Relaxed structures: amorphous Zn52Ga32In16 oxide

A learned potential made each cell by melting and quenching, and DFT then relaxed it at 0 K.

A cell of the glass, with its volume free (Ga15In7O57Zn24), relaxed in r2SCAN+rVV10:
103
Lattice="10.9147 0 0 0 10.9147 0 0 0 10.9147" pbc="T T T"
O 4.512 10.707 0.065
O 4.96 3.824 0.383
O 10.646 2.939 0.574
Ga 7.492 7.627 0.724
O 9.095 6.654 0.766
O 2.022 8.297 0.873
Ga 3.579 9.308 0.872
Zn 6.644 4.863 0.966
Zn 8.891 2.92 1.333
Ga 0.972 4.209 1.252
O 6.238 1.465 1.467
O 2.249 2.852 1.58
Zn 1.632 1.068 1.723
O 2.819 5.428 1.7
O 10.429 8.766 1.653
Ga 3.809 3.804 1.83
Zn 6.041 10.536 1.801
In 9.225 10.489 1.83
O 7.544 9.211 1.971
Ga 10.19 6.975 2.263
O 4.795 9.029 2.294
O 2.694 10.452 2.299
O 7.591 3.934 2.405
O 10.787 5.167 2.403
O 6.65 6.553 2.355
O 8.571 1.398 2.723
Zn 1.156 9.302 2.688
O 0.191 0.252 2.754
Ga 6.58 2.319 3.152
Ga 5.368 7.545 3.18
O 4.898 3.486 3.259
Zn 2.269 6.271 3.477
O 0.851 7.588 3.587
Zn 3.973 10.362 3.646
O 5.695 0.627 3.78
O 9.047 6.933 3.8
Zn 7.895 8.59 3.852
In 7.698 5.265 4.002
Zn 9.931 0.877 4.071
O 4.065 6.67 4.134
Zn 10.898 4.619 4.248
O 1.832 4.545 4.323
Zn 4.491 4.767 4.59
O 6.182 8.436 4.644
O 9.319 9.719 4.628
O 7.142 3.009 4.829
Zn 10.425 8.057 4.892
O 9.442 4.47 5.461
O 6.279 5.583 5.491
O 3.95 10.289 5.537
Ga 5.444 0.521 5.576
O 9.642 1.369 5.859
Ga 8.548 2.871 5.971
Zn 2.166 3.666 5.979
In 5.216 7.345 6.115
Zn 8.52 10.389 6.224
O 1.953 1.804 6.309
O 3.861 4.624 6.428
O 5.108 2.031 6.628
O 6.812 0.046 6.703
Zn 5.82 4.031 6.734
O 10.293 7.427 6.651
O 3.214 7.761 6.766
Zn 10.201 5.56 7.011
Ga 2.99 9.573 6.968
O 1.135 9.86 7.077
In 0.337 0.888 7.159
O 1.148 4.877 7.299
Zn 2.744 6.003 7.389
Zn 3.432 1.731 7.559
O 7.671 2.902 7.576
Ga 10.79 8.685 7.851
O 9.469 10.047 7.928
Ga 6.493 1.492 7.964
O 5.769 7.914 8.034
O 3.764 10.634 8.295
O 6.023 4.877 8.492
O 10.585 2.076 8.645
O 9.643 5.044 8.797
Zn 7.854 4.322 9.049
In 0.716 3.813 9.058
O 5.201 2.124 9.226
O 2.614 2.678 9.173
O 3.625 5.764 9.18
Zn 4.261 3.895 9.349
Ga 5.441 6.539 9.262
O 6.978 0.362 9.374
In 5.446 9.592 9.364
O 0.196 8 9.492
Ga 8.438 10.171 9.498
Zn 3.152 0.873 9.999
Zn 10.152 6.379 10.112
O 7.386 8.834 10.177
Zn 10.817 1.343 10.405
O 4.359 8.014 10.475
O 0.988 5.283 10.576
O 6.626 6.301 10.638
O 7.683 3.278 10.682
O 9.659 10.738 10.732
O 1.464 0.207 10.755
Ga 6.13 2.281 10.794
In 2.697 6.6 10.833
Zn 0.528 9.336 10.865

A cell of the glass, with its volume free (Ga14In8O56Zn23), relaxed in r2SCAN+rVV10:
101
Lattice="10.8019 0 0 0 10.8019 0 0 0 10.8019" pbc="T T T"
O 7.422 1.386 0.038
O 5.058 7.723 0.181
Ga 8.633 7.753 0.175
Zn 10.116 10.065 0.181
Zn 3.283 3.941 0.35
O 8.219 9.549 0.335
O 4.989 10.685 0.363
In 1.532 1.321 0.522
O 10.52 8.072 0.568
O 5.08 3.262 0.671
O 1.401 3.425 0.867
Zn 6.522 5.138 0.924
In 8.981 2.3 1.092
Ga 3.79 6.776 1.198
O 10.489 0.762 1.29
Zn 6.92 10.487 1.372
Zn 4.72 1.561 1.482
O 7.97 6.663 1.473
O 10.426 5.539 1.628
Zn 4.559 9.251 1.565
O 3.121 5.169 1.944
O 2.898 1.149 2.02
O 7.796 3.954 2.047
O 5.452 6.043 2.265
O 3.163 8.139 2.341
Zn 0.007 7.62 2.445
O 6.127 0.951 2.693
In 1.199 4.547 2.704
Ga 8.881 5.351 2.709
O 6.103 9.168 2.797
Zn 6.77 7.408 2.944
O 8.932 1.747 3.13
Zn 10.047 0.06 3.209
Ga 4.383 4.97 3.364
O 9.813 8.982 3.393
In 6.977 2.601 3.53
O 1.135 6.569 3.619
Ga 2.385 1.506 3.765
O 2.309 3.372 4.034
O 5.088 3.423 3.969
O 10.195 4.323 3.964
Ga 2.733 7.483 4.029
O 0.567 1.207 4.223
O 8.055 6.317 4.178
Zn 5.511 10.591 4.205
O 3.637 0.509 4.628
O 3.955 6.22 4.641
Ga 9.834 2.554 4.685
Zn 9.132 8.26 5.009
Zn 0.022 5.762 5.172
O 8.076 3.23 5.255
O 2.318 8.572 5.39
O 9.105 0.792 5.64
O 6.048 1.491 5.649
Zn 7.544 5.082 5.707
Ga 4.949 2.997 5.823
O 5.343 9.43 5.789
Zn 1.736 3.55 5.905
Zn 0.11 0.682 6.185
O 10.373 7.316 6.226
In 3.41 10.082 6.286
Ga 7.696 1.684 6.397
O 1.431 5.347 6.415
O 10.761 2.777 6.465
O 5.743 4.57 6.455
Zn 4.606 6.139 6.49
O 8.26 8.916 6.569
O 3.322 2.672 6.654
Zn 1.518 7.53 6.792
O 1.553 10.723 7.01
Ga 6.53 8.985 7.095
O 8.565 5.149 7.375
O 3.196 6.774 7.662
O 5.904 7.308 7.732
Zn 9.985 6.428 7.928
Zn 9.514 8.935 8.023
O 7.912 2.168 8.159
In 9.668 3.497 8.156
Zn 2.067 5.285 8.311
Ga 3.23 2.438 8.485
Zn 7.236 6.104 8.52
O 0.734 8.378 8.496
O 3.765 9.694 8.453
O 6.64 10.169 8.55
O 4.9 1.694 8.825
Ga 1.202 10.483 8.771
O 0.218 5.15 8.935
O 10.016 10.597 8.971
In 4.246 7.708 9.117
O 3.233 4.097 9.242
O 8.688 7.407 9.169
Zn 8.154 0.399 9.282
O 1.873 1.453 9.266
Ga 5.049 10.715 9.327
In 6.362 2.889 9.735
O 6.753 4.875 9.869
O 9.684 3.174 10.208
Ga 1.228 8.086 10.279
O 2.552 6.869 10.491
O 1.507 9.949 10.554
Zn 0.048 4.629 10.758

A cell of the glass, with its volume free (Ga15In7O57Zn24), relaxed in r2SCAN+rVV10:
103
Lattice="10.8543 0 0 0 10.8543 0 0 0 10.8543" pbc="T T T"
Zn 8.704 3.116 0.161
O 10.192 4.562 0.154
Zn 3.242 1.592 0.376
In 7.947 7.408 0.522
O 5.259 0.889 0.717
O 1.26 2.259 0.767
O 7.806 10.361 0.75
O 3.901 7.146 0.944
Ga 6.034 10.039 1.011
In 4.459 5.112 1.242
O 10.724 10.687 1.215
O 3.049 9.849 1.427
Ga 9.028 0.621 1.518
Zn 0.166 8.78 1.468
O 9.787 7.267 1.669
O 3.646 2.963 1.756
O 9.079 2.47 1.948
Zn 10.211 5.228 1.981
Zn 5.492 2.444 2.234
O 6.082 4.305 2.238
Ga 3.887 8.414 2.272
Zn 0.076 2.288 2.444
O 7.29 7.03 2.618
O 5.493 9.336 2.615
Zn 2.011 10.576 2.807
O 3.136 5.398 2.879
O 0.694 4.071 2.969
Ga 2.523 3.693 3.073
O 8.686 0.375 3.376
Ga 9.064 7.343 3.405
O 0.75 9.037 3.363
O 0.904 1.064 3.677
O 5.979 1.443 3.749
O 9.459 5.616 3.79
In 6.871 5.183 3.924
O 3.548 7.951 4.022
Zn 10.263 10.306 4.01
Ga 7.763 1.756 4.167
In 6.568 8.498 4.186
O 8.704 8.763 4.449
O 3.334 0.12 4.46
O 7.9 3.544 4.6
Ga 3.378 6.174 4.567
O 2.701 3.076 4.815
Zn 0.148 4.914 4.752
Zn 1.643 8.239 4.832
Ga 5.029 0.524 5.068
Ga 2.109 1.352 5.056
O 4.828 5.091 5.063
O 1.555 6.22 5.177
O 6.748 6.759 5.376
O 6.212 10.024 5.536
O 10.319 10.693 5.874
O 8.022 1.379 6.024
Zn 8.434 10.273 6.012
Zn 4.2 3.568 6.126
Zn 8.931 3.213 6.215
O 10.656 4.03 6.443
O 4.895 1.768 6.53
O 3.65 6.895 6.608
Ga 5.454 6.207 6.668
O 1.651 8.895 6.68
O 1.808 1.154 6.911
Zn 1.752 5.963 7.139
Ga 0.689 10.421 7.125
Zn 6.752 2.04 7.327
Zn 1.208 3.016 7.338
O 2.735 4.243 7.528
Ga 3.298 8.508 7.46
Zn 6.033 9.596 7.524
O 5.41 4.552 7.64
O 4.21 10.072 7.581
O 7.963 9.405 7.669
O 8.164 3.649 7.966
O 5.938 7.501 7.99
Zn 3.594 0.982 8.094
O 0.313 6.376 8.382
Zn 7.843 7.608 8.459
In 9.807 4.799 8.671
O 6.631 0.703 8.801
O 10.796 10.171 8.782
Ga 3.935 4.302 8.98
O 0.358 3.029 9.067
Zn 6.772 4.63 9.141
O 3.223 7.983 9.238
Zn 10.787 8.11 9.232
O 4.223 2.469 9.433
In 8.433 10.456 9.455
O 8.117 6.005 9.585
O 2.481 0.435 9.797
Zn 5.012 7.362 9.812
O 9.017 8.47 9.928
Ga 5.903 1.809 10.07
O 5.05 5.373 10.085
In 0.43 0.861 10.195
O 9.253 1.319 10.31
O 2.521 4.825 10.434
Zn 2.595 9.463 10.406
O 6.87 3.248 10.563
Ga 1.014 3.792 10.626
Zn 2.298 6.727 10.571
O 6.221 8.53 10.741
O 1.108 8.178 10.787

A cell of the glass, with its volume free (Ga15In7O57Zn24), relaxed in r2SCAN+rVV10:
103
Lattice="10.7552 0 0 0 10.7552 0 0 0 10.7552" pbc="T T T"
Ga 8.706 10.595 0.21
Zn 3.843 0.188 0.549
O 8.537 4.387 0.522
Zn 6.474 7.179 0.456
O 5.38 5.541 0.627
Zn 3.519 7.928 0.746
O 5.42 8.795 0.708
O 2.445 9.598 0.669
O 3.273 2.329 0.932
In 10.077 7.753 1.016
Zn 5.331 2.346 1.129
O 0.901 6.406 1.134
Zn 10.339 2.172 1.525
O 8.092 7.356 1.509
O 7.905 10.499 1.907
O 5.011 0.586 2.027
Ga 6.122 9.906 2.105
O 1.014 0.968 2.209
O 0.864 3.68 2.236
Zn 7.651 4.063 2.164
O 3.41 6.8 2.323
Ga 1.547 9.953 2.263
Ga 4.778 5.241 2.351
Ga 2.25 2.419 2.513
O 5.797 3.558 2.538
Ga 1.814 5.569 2.509
O 0.156 8.805 2.686
O 8.948 2.683 2.782
O 3.243 4.424 3.159
Zn 7.995 1.12 3.436
O 2.934 9.589 3.438
In 7.461 7.22 3.506
O 8.288 5.215 3.701
O 5.977 8.848 3.657
In 10.131 4.167 3.848
O 5.625 6.085 3.81
Zn 5.025 2.231 3.908
Zn 4.086 7.969 3.864
O 3.155 1.792 3.983
O 0.768 5.757 4.042
Zn 9.951 9.739 4.139
Zn 0.34 7.492 4.487
O 9.084 8.012 4.519
O 6.388 1.008 4.555
O 9.368 0.617 4.71
Zn 6.978 4.827 5.104
In 3.928 5.2 5.135
Ga 2.482 10.14 5.124
O 0.864 9.122 5.33
O 0.275 3.077 5.398
O 5.445 3.697 5.446
Zn 5.748 10.039 5.413
Zn 2.101 2.346 5.47
O 3.362 7.099 5.512
O 8.337 3.13 5.908
Ga 9.792 1.819 6
O 3.969 9.706 6.139
Zn 6.621 1.966 6.24
O 1.809 0.669 6.325
O 7.225 6.39 6.343
Zn 8.254 8.07 6.267
O 2.763 3.936 6.39
O 7.229 9.666 6.58
O 9.945 5.656 6.833
Zn 0.432 9.924 7.077
O 4.795 1.555 7.212
Zn 4.481 3.462 7.288
Ga 8.882 4.21 7.313
In 1.078 4.582 7.346
O 9.848 0.622 7.493
In 3.195 7.834 7.539
O 9.644 8.684 7.544
Zn 3.34 0.203 7.702
O 4.791 5.41 7.733
Ga 6.193 6.643 7.831
O 1.403 6.615 7.894
Ga 8.15 10.55 7.88
O 7.318 1.499 8.019
Ga 10.353 7.101 7.979
O 10.359 3.303 8.059
O 5.166 8.139 8.137
O 1.979 9.434 8.236
O 7.751 4.326 8.708
Ga 5.648 1.533 8.968
Zn 10.611 1.683 9.014
O 4.394 3.084 9.343
O 1.671 1.218 9.432
O 7.159 6.855 9.428
O 4.498 0.1 9.464
O 2.055 4.339 9.461
Zn 5.788 9.328 9.489
O 7.656 9.957 9.584
In 4.183 5.199 9.712
O 10.023 6.548 9.749
Ga 8.408 5.597 9.94
O 3.156 6.998 9.862
Zn 1.255 10.01 9.92
Ga 2.649 2.651 9.963
Zn 1.358 6.113 10.047
Zn 8.05 2.855 10.058
O 9.482 1.543 10.623
O 6.547 1.831 10.576
O 10.282 9.578 10.751

A cell of the glass, with its volume free (Ga14In8O57Zn24), relaxed in r2SCAN+rVV10:
103
Lattice="11.0104 0 0 0 11.0104 0 0 0 11.0104" pbc="T T T"
Ga 4.848 5.383 0.182
O 9.469 6.893 0.397
O 7.366 3.767 0.502
In 4.412 8.507 0.47
O 0.978 8.366 0.597
Zn 5.888 2.512 0.681
O 4.318 3.679 0.656
O 6.073 0.631 0.779
Zn 9.016 2.821 0.764
O 10.629 3.905 0.789
Zn 7.049 9.966 0.844
Ga 2.934 2.532 1.049
Zn 1.961 10.19 0.998
O 8.935 9.647 1.112
O 0.534 0.519 1.423
O 3.427 0.804 1.558
O 1.562 5.993 1.7
O 5.685 6.012 1.727
Zn 9.752 0.163 2.023
Zn 9.274 7.695 2.084
O 5.507 9.251 2.087
Ga 0.686 4.434 2.193
Zn 6.871 4.603 2.304
O 2.858 8.847 2.334
Zn 5.059 0.176 2.521
O 1.856 3.022 2.464
O 8.936 2.009 2.577
Ga 1.515 7.612 2.66
O 5.896 2.811 2.848
Zn 5.912 7.545 2.841
Zn 1.195 1.377 3.264
O 10.811 8.025 3.346
Ga 7.268 1.733 3.413
O 7.878 7.856 3.396
O 6.814 10.979 3.535
O 7.99 4.767 3.848
Zn 3.178 10.011 3.838
O 10.991 4.755 3.876
O 9.565 10.52 3.856
Ga 7.97 9.622 3.952
Zn 4.439 2.82 4.197
O 1.421 10.716 4.188
O 4.098 0.84 4.275
In 9.512 3.301 4.413
Ga 0.022 9.558 4.428
O 1.913 7.198 4.476
O 5.656 7.321 4.777
O 3.12 4.075 4.905
O 0.28 2.148 4.994
Zn 0.17 6.458 5.049
In 7.608 6.412 5.086
O 7.751 2.125 5.162
Zn 1.278 3.852 5.338
In 3.667 7.298 5.437
O 4.014 9.429 5.566
O 7.791 9.494 5.812
O 9.457 6.971 6.015
Ga 4.104 0.312 6.065
Zn 7.754 0.445 6.143
O 5.338 3.165 6.051
Zn 5.898 9.064 6.074
O 11.008 9.62 6.272
Ga 7.121 3.566 6.442
O 9.104 3.834 6.422
In 0.583 0.654 6.587
Ga 3.958 4.27 6.56
O 0.62 5.254 6.611
O 5.814 0.304 6.817
O 6.923 5.412 6.785
Zn 9.388 8.75 6.879
O 2.662 0.818 7.031
O 3.862 6.1 7.056
O 9.287 0.689 7.33
Zn 9.736 5.505 7.295
O 5.965 8.181 7.756
O 2.947 3.825 7.988
Zn 5.607 6.312 7.996
O 7.267 2.731 8.192
In 9.547 2.716 8.17
Zn 1.758 5.255 8.183
O 0.493 1.979 8.261
Ga 6.154 1.231 8.425
Zn 2.844 2.042 8.597
O 8.838 8.861 8.77
O 9.231 4.689 9.021
Ga 6.953 8.964 9.028
Ga 9.079 10.968 9.048
O 7.207 10.862 9.169
O 4.686 1.642 9.354
Zn 7.375 4.358 9.599
O 5.797 5.371 9.63
O 0.821 6.105 9.604
O 10.759 10.422 9.667
O 9.315 1.676 10.137
In 0.381 1.293 10.394
O 2.158 2.208 10.443
O 3.231 9.872 10.531
Zn 10.215 5.344 10.559
In 10.151 8.654 10.567
Zn 4.327 0.385 10.725
O 6.353 8.551 10.668
O 3.581 6.72 10.828
Ga 1.755 6.785 10.991

A cell of the glass, with its volume free (Ga15In7O57Zn24), relaxed in r2SCAN+rVV10:
103
Lattice="10.9346 0 0 0 10.9346 0 0 0 10.9346" pbc="T T T"
Zn 7.99 7.191 0.045
O 1.17 6.413 0.064
O 9.665 10.637 0.094
Ga 3.521 2.163 0.204
O 2.399 3.644 0.387
Zn 4.377 8.233 0.52
O 0.316 1.935 0.584
O 7.43 5.384 0.613
In 1.097 8.361 0.873
O 8.317 2.659 0.997
In 2.752 5.569 1.068
In 6.419 1.477 1.285
Ga 8.958 9.739 1.499
O 1.654 10.526 1.524
O 4.963 9.622 1.589
O 7.867 8.224 1.683
O 4.19 1.498 1.876
Ga 9.957 2.32 1.861
O 2.817 7.567 1.912
O 10.517 8.877 2.164
Zn 3.43 10.53 2.241
O 7.553 10.865 2.283
In 7.851 4.391 2.384
O 10.004 4.045 2.67
Zn 6.398 9.163 2.678
O 6.262 3.063 2.809
Zn 4.323 3.275 2.868
Zn 0.337 10.62 2.916
O 3.213 4.872 3.015
O 9.901 1.107 3.261
Zn 8.697 7.276 3.286
O 7.314 5.967 3.615
Zn 2.874 7.013 3.77
Zn 8.002 0.619 4.022
O 9.204 8.821 4.254
O 3.644 10.213 4.3
Zn 4.68 0.822 4.399
Ga 10.209 4.369 4.51
Zn 2.485 3.966 4.641
O 6.425 9.148 4.575
O 3.834 2.515 4.698
Zn 6.393 3.057 4.839
O 0.619 10.478 4.817
O 9.6 6.126 4.901
Zn 0.006 8.55 4.893
O 8.482 3.573 4.951
O 4.309 6.971 5.027
O 6.39 1.193 5.065
O 1.567 7.511 5.104
O 0.828 4.245 5.385
Ga 7.768 5.387 5.362
Zn 10.243 0.778 5.451
Ga 8 9.129 5.554
In 4.741 8.859 5.724
Zn 2.274 10.685 5.667
O 6.053 4.641 5.774
O 8.505 10.894 5.833
Ga 4.566 5.613 6.23
O 10.424 2.207 6.635
O 3.258 4.365 6.558
Zn 3.747 2.503 6.8
O 7.893 7.799 6.813
Zn 9.702 6.756 6.863
Ga 1.747 7.883 6.944
Zn 6.918 0.567 6.963
O 3.022 9.318 6.957
O 2.392 1.058 7.096
Zn 8.805 3.204 7.069
O 10.92 8.514 7.09
O 8.383 5.144 7.157
Zn 1.474 4.806 7.336
O 5.79 9.823 7.376
O 5.224 6.558 7.666
Ga 0.796 1.73 7.829
O 4.95 1.544 7.98
O 0.013 5.844 7.977
O 2.508 6.653 8.043
O 7.8 1.901 8.125
Zn 6.964 5.835 8.239
Ga 7.042 8.719 8.289
O 8.362 9.943 8.565
In 3.786 10.661 8.567
O 1.373 3.268 8.675
Ga 4.021 7.138 8.948
O 10.903 0.608 9.018
In 10.294 9.331 8.961
Ga 6.187 2.318 9.173
O 6.817 4.129 9.245
O 6.789 7.391 9.503
O 4.112 8.852 9.624
Zn 8.532 0.629 9.655
Ga 10.775 6.114 9.754
O 1.161 9.393 10.022
O 2.747 0.851 10.123
O 9.701 7.562 10.093
O 6.658 0.861 10.289
Ga 0.787 3.356 10.412
Zn 8.387 3.981 10.395
O 10.224 4.434 10.4
Ga 0.919 0.247 10.703
Zn 5.696 4.926 10.694
O 4.311 6.288 10.686
O 5.123 3.005 10.764
